Relaxed crystal structures

Na2MgHfTe4 (P2/m), relaxed in r2SCAN+rVV10:
{"group": "P2/m", "cell": {"a": 7.328, "b": 4.194, "c": 7.767, "beta": 108.13}, "sites": [["Mg", "1a", 0, 0, 0], ["Hf", "1e", 0.5, 0.5, 0], ["Na", "1f", 0, 0.5, 0.5], ["Na", "1g", 0.5, 0, 0.5], ["Te", "2m", 0.7339, 0, 0.2237], ["Te", "2n", 0.2454, 0.5, 0.2193]]}

NaLiSc2Te4 (R-3m), relaxed in r2SCAN+rVV10:
{"group": "R-3m", "cell": {"a": 4.177, "c": 43.024}, "sites": [["Li", "3a", 0, 0, 0], ["Na", "3b", 0, 0, 0.5], ["Sc", "6c", 0, 0, 0.2533], ["Te", "6c", 0, 0, 0.1187], ["Te", "6c", 0, 0, 0.3745]]}

NaLiSc2Te4 (P-3m1), relaxed in r2SCAN+rVV10:
{"group": "P-3m1", "cell": {"a": 4.159, "c": 14.445}, "sites": [["Li", "1a", 0, 0, 0], ["Na", "1b", 0, 0, 0.5], ["Sc", "2c", 0, 0, 0.2391], ["Te", "2d", "1/3", "2/3", 0.122], ["Te", "2d", "1/3", "2/3", 0.6448]]}

KLiSc2Te4 (Cmcm), relaxed in r2SCAN+rVV10:
{"group": "Cmcm", "cell": {"a": 4.281, "b": 14.263, "c": 15.06}, "sites": [["K", "4c", 0, 0.118, 0.25], ["Li", "4c", 0, 0.834, 0.25], ["Sc", "8f", 0, 0.3679, 0.0654], ["Te", "8f", 0, 0.2669, 0.6039], ["Te", "4c", 0, 0.4378, 0.25], ["Te", "4a", 0, 0, 0]]}

NaCa2YTe4 (P2/m), relaxed in r2SCAN+rVV10:
{"group": "P2/m", "cell": {"a": 7.718, "b": 4.457, "c": 7.66, "beta": 108.76}, "sites": [["Na", "1a", 0, 0, 0], ["Y", "1e", 0.5, 0.5, 0], ["Ca", "1f", 0, 0.5, 0.5], ["Ca", "1g", 0.5, 0, 0.5], ["Te", "2m", 0.7437, 0, 0.2427], ["Te", "2n", 0.2571, 0.5, 0.2483]]}

Na2LaNdTe4 (Cm), relaxed in r2SCAN:
{"group": "Cm", "cell": {"a": 15.106, "b": 4.596, "c": 7.975, "beta": 100.56}, "sites": [["La", "2a", 0.129, 0.5, 0.871], ["Nd", "2a", 0.8828, 0.5, 0.1483], ["Na", "2a", 0.3824, 0.5, 0.6264], ["Na", "2a", 0.6315, 0.5, 0.3926], ["Te", "2a", 0.0048, 0, 0.0118], ["Te", "2a", 0.2577, 0, 0.7741], ["Te", "2a", 0.5061, 0, 0.506], ["Te", "2a", 0.759, 0, 0.2467]]}

Li2TbYTe4 (Cm), relaxed in r2SCAN+rVV10:
{"group": "Cm", "cell": {"a": 14.313, "b": 4.34, "c": 7.477, "beta": 100.05}, "sites": [["Tb", "2a", 0.124, 0.5, 0.862], ["Y", "2a", 0.8692, 0.5, 0.1326], ["Li", "2a", 0.3827, 0.5, 0.6103], ["Li", "2a", 0.6107, 0.5, 0.3846], ["Te", "2a", -0.0034, 0, -0.0022], ["Te", "2a", 0.2497, 0, 0.7464], ["Te", "2a", 0.4966, 0, 0.4971], ["Te", "2a", 0.7441, 0, 0.2488]]}

Li2TbYTe4 (C2/m), relaxed in r2SCAN+rVV10:
{"group": "C2/m", "cell": {"a": 30.935, "b": 4.352, "c": 7.45, "beta": 114.4}, "sites": [["Y", "4i", 0.0626, 0.5, 0.9317], ["Tb", "4i", 0.189, 0.5, 0.7961], ["Li", "4i", 0.3204, 0.5, 0.6726], ["Li", "4i", 0.4388, 0.5, 0.5578], ["Te", "2a", 0, 0, 0], ["Te", "4i", 0.1264, 0, 0.881], ["Te", "4i", 0.2515, 0, 0.7502], ["Te", "4i", 0.377, 0, 0.6296], ["Te", "2d", 0.5, 0, 0.5]]}

Li2TbYTe4 (P2/m), relaxed in r2SCAN+rVV10:
{"group": "P2/m", "cell": {"a": 14.343, "b": 4.343, "c": 7.446, "beta": 100.39}, "sites": [["Y", "1a", 0, 0, 0], ["Y", "1e", 0.5, 0.5, 0], ["Tb", "2m", 0.2527, 0, 0.7363], ["Li", "1g", 0.5, 0, 0.5], ["Li", "1f", 0, 0.5, 0.5], ["Li", "2n", 0.2367, 0.5, 0.2605], ["Te", "2n", 0.1266, 0.5, 0.8767], ["Te", "2n", 0.3764, 0.5, 0.6158], ["Te", "2m", 0.1226, 0, 0.3729], ["Te", "2m", 0.3736, 0, 0.1231]]}

Li2LuYTe4 (P2/m), relaxed in r2SCAN+rVV10:
{"group": "P2/m", "cell": {"a": 14.232, "b": 4.303, "c": 7.407, "beta": 100.71}, "sites": [["Lu", "1a", 0, 0, 0], ["Lu", "1e", 0.5, 0.5, 0], ["Y", "2m", 0.2516, 0, 0.737], ["Li", "1g", 0.5, 0, 0.5], ["Li", "1f", 0, 0.5, 0.5], ["Li", "2n", 0.238, 0.5, 0.2612], ["Te", "2n", 0.1245, 0.5, 0.88], ["Te", "2n", 0.3774, 0.5, 0.6197], ["Te", "2m", 0.1218, 0, 0.3698], ["Te", "2m", 0.3763, 0, 0.1222]]}

Li2PrNdTe4 (P2/m), relaxed in r2SCAN:
{"group": "P2/m", "cell": {"a": 14.826, "b": 4.497, "c": 7.633, "beta": 99.86}, "sites": [["Pr", "1a", 0, 0, 0], ["Pr", "1e", 0.5, 0.5, 0], ["Nd", "2m", 0.2547, 0, 0.7361], ["Li", "1g", 0.5, 0, 0.5], ["Li", "1f", 0, 0.5, 0.5], ["Li", "2n", 0.2317, 0.5, 0.2636], ["Te", "2n", 0.128, 0.5, 0.8757], ["Te", "2n", 0.3765, 0.5, 0.6104], ["Te", "2m", 0.1229, 0, 0.3758], ["Te", "2m", 0.3722, 0, 0.1253]]}

Li2HoYTe4 (P2/m), relaxed in r2SCAN+rVV10:
{"group": "P2/m", "cell": {"a": 14.293, "b": 4.327, "c": 7.425, "beta": 100.45}, "sites": [["Y", "1a", 0, 0, 0], ["Y", "1e", 0.5, 0.5, 0], ["Ho", "2m", 0.2526, 0, 0.7362], ["Li", "1g", 0.5, 0, 0.5], ["Li", "1f", 0, 0.5, 0.5], ["Li", "2n", 0.2369, 0.5, 0.26], ["Te", "2n", 0.1274, 0.5, 0.8756], ["Te", "2n", 0.3752, 0.5, 0.616], ["Te", "2m", 0.123, 0, 0.3742], ["Te", "2m", 0.3726, 0, 0.1219]]}

Li2HoYTe4 (P2/m), relaxed in r2SCAN:
{"group": "P2/m", "cell": {"a": 14.39, "b": 4.352, "c": 7.473, "beta": 100.68}, "sites": [["Y", "1a", 0, 0, 0], ["Y", "1e", 0.5, 0.5, 0], ["Ho", "2m", 0.2522, 0, 0.7367], ["Li", "1g", 0.5, 0, 0.5], ["Li", "1f", 0, 0.5, 0.5], ["Li", "2n", 0.2353, 0.5, 0.2615], ["Te", "2n", 0.127, 0.5, 0.8763], ["Te", "2n", 0.374, 0.5, 0.6177], ["Te", "2m", 0.1228, 0, 0.3742], ["Te", "2m", 0.3734, 0, 0.1202]]}

Li2HoYTe4 (P-3m1), relaxed in r2SCAN+rVV10:
{"group": "P-3m1", "cell": {"a": 4.271, "c": 14.207}, "sites": [["Y", "1a", 0, 0, 0], ["Ho", "1b", 0, 0, 0.5], ["Li", "2c", 0, 0, 0.2508], ["Te", "2d", "1/3", "2/3", 0.129], ["Te", "2d", "1/3", "2/3", 0.6271]]}

Li2HoYTe4 (P3m1), relaxed in r2SCAN+rVV10:
{"group": "P3m1", "cell": {"a": 4.364, "c": 14.908}, "sites": [["Y", "1a", 0, 0, 0], ["Ho", "1a", 0, 0, 0.4998], ["Li", "1c", "2/3", "1/3", 0.2079], ["Li", "1c", "2/3", "1/3", 0.7064], ["Te", "1b", "1/3", "2/3", 0.1256], ["Te", "1b", "1/3", "2/3", 0.6237], ["Te", "1c", "2/3", "1/3", 0.3896], ["Te", "1c", "2/3", "1/3", 0.8881]]}
